Relaxed structures from a DFT study of a free-standing 1.86 nm thick (111) film of Cu (Fm-3m); 9 atomic layers, with 9 N atoms/nm² adsorbed in an ordered layer on the top face

They can include metastable forms, forms that only their symmetry keeps from distorting, and reference structures, such as a clean host or a free molecule. Many lattices were held, and may come from another functional.

A film (18 Cu and 1 N atoms), relaxed in PBEsol:
19
Lattice="3.7926 2.1896 0 -1.2642 2.1896 0 0 0 31.5" pbc="T T F"
Cu -0.002 1.466 7.578
Cu 2.524 1.465 7.577
Cu 1.259 0.734 9.611
Cu 2.523 2.924 9.613
Cu 1.246 2.186 11.665
Cu 3.776 2.188 11.666
Cu -0.033 1.448 13.728
Cu 2.495 1.448 13.725
Cu 1.216 0.709 15.787
Cu 2.479 2.899 15.788
Cu 1.185 2.152 17.843
Cu 3.715 2.152 17.852
Cu -0.112 1.402 19.921
Cu 2.408 1.398 19.902
Cu 2.383 2.844 21.947
Cu 1.14 0.666 21.972
Cu 3.605 2.089 24
Cu 1.188 2.156 24.149
N 1.037 0.61 25.128

A film (18 Cu and 1 N atoms), relaxed in PBEsol:
19
Lattice="3.7926 2.1896 0 -1.2642 2.1896 0 0 0 31.5" pbc="T T F"
Cu -0.009 1.461 7.576
Cu 2.519 1.461 7.574
Cu 1.26 0.733 9.61
Cu 2.523 2.923 9.611
Cu -0.001 0.005 11.663
Cu 1.261 2.194 11.661
Cu 0.012 1.468 13.723
Cu 2.538 1.467 13.719
Cu 0.034 2.93 15.783
Cu 2.561 2.929 15.778
Cu -1.213 2.194 17.84
Cu 1.316 2.197 17.839
Cu 0.061 1.46 19.902
Cu 1.326 3.653 19.901
Cu 0.085 2.925 21.943
Cu 2.614 2.927 21.96
Cu 1.392 2.21 23.988
Cu 2.541 4.335 24.106
N 0.15 1.495 25.091

A film (18 Cu and 1 N atoms), relaxed in PBEsol:
19
Lattice="3.7926 2.1896 0 -1.2642 2.1896 0 0 0 31.5" pbc="T T F"
Cu -0.007 1.458 7.548
Cu 2.522 1.458 7.55
Cu 1.259 0.729 9.584
Cu 2.524 2.918 9.584
Cu 1.258 2.188 11.637
Cu 3.784 2.187 11.635
Cu -0.008 1.457 13.695
Cu 2.522 1.458 13.698
Cu 1.263 0.731 15.756
Cu 2.528 2.921 15.759
Cu 0.001 0.002 17.816
Cu 1.264 2.191 17.818
Cu -0.006 1.458 19.881
Cu 2.521 1.457 19.88
Cu 1.268 0.734 21.941
Cu 2.53 2.922 21.922
Cu 0.035 0.022 23.971
Cu 1.185 2.146 24.085
N 2.585 1.494 25.072

A film (18 Cu and 1 N atoms), relaxed in r2SCAN:
19
Lattice="3.7926 2.1896 0 -1.2642 2.1896 0 0 0 31.5" pbc="T T F"
Cu -0.004 1.459 7.498
Cu 2.527 1.46 7.498
Cu 1.263 0.731 9.546
Cu 2.527 2.92 9.546
Cu 1.263 2.191 11.613
Cu 3.789 2.19 11.611
Cu -0.004 1.459 13.681
Cu 2.525 1.46 13.686
Cu 1.262 0.73 15.755
Cu 2.527 2.921 15.757
Cu 1.262 2.19 17.827
Cu 3.79 2.19 17.826
Cu -0.004 1.459 19.9
Cu 2.523 1.458 19.902
Cu 1.265 0.732 21.972
Cu 2.528 2.921 21.955
Cu 0.031 0.02 24.013
Cu 1.174 2.14 24.133
N 2.577 1.49 25.115

A film (18 Cu and 1 N atoms), relaxed in PBEsol:
19
Lattice="3.7926 2.1896 0 -1.2642 2.1896 0 0 0 31.5" pbc="T T F"
Cu -0.005 1.457 7.542
Cu 2.521 1.456 7.543
Cu 1.26 0.728 9.577
Cu 2.524 2.918 9.579
Cu 1.257 2.186 11.631
Cu 3.786 2.187 11.632
Cu -0.008 1.456 13.693
Cu 2.52 1.456 13.692
Cu 1.264 0.73 15.755
Cu 2.529 2.92 15.755
Cu 0.003 0.002 17.82
Cu 1.266 2.191 17.81
Cu 0.001 1.461 19.888
Cu 2.522 1.457 19.872
Cu 1.281 0.74 21.94
Cu 2.525 2.918 21.919
Cu 3.768 2.176 23.968
Cu 1.352 2.241 24.121
N 1.201 0.694 25.098

A film (18 Cu and 1 N atoms), relaxed in r2SCAN:
19
Lattice="3.7926 2.1896 0 -1.2642 2.1896 0 0 0 31.5" pbc="T T F"
Cu 0 1.46 7.497
Cu 2.527 1.46 7.497
Cu 1.264 0.731 9.546
Cu 2.528 2.92 9.546
Cu 0 0.001 11.612
Cu 1.263 2.19 11.61
Cu -0.002 1.46 13.683
Cu 2.526 1.459 13.681
Cu 1.265 0.731 15.753
Cu 2.529 2.921 15.753
Cu 0.001 0.001 17.828
Cu 1.263 2.189 17.819
Cu 0.001 1.461 19.907
Cu 2.523 1.457 19.887
Cu 2.521 2.916 21.947
Cu 1.276 0.737 21.967
Cu 3.751 2.166 24.01
Cu 1.345 2.237 24.157
N 1.192 0.689 25.133
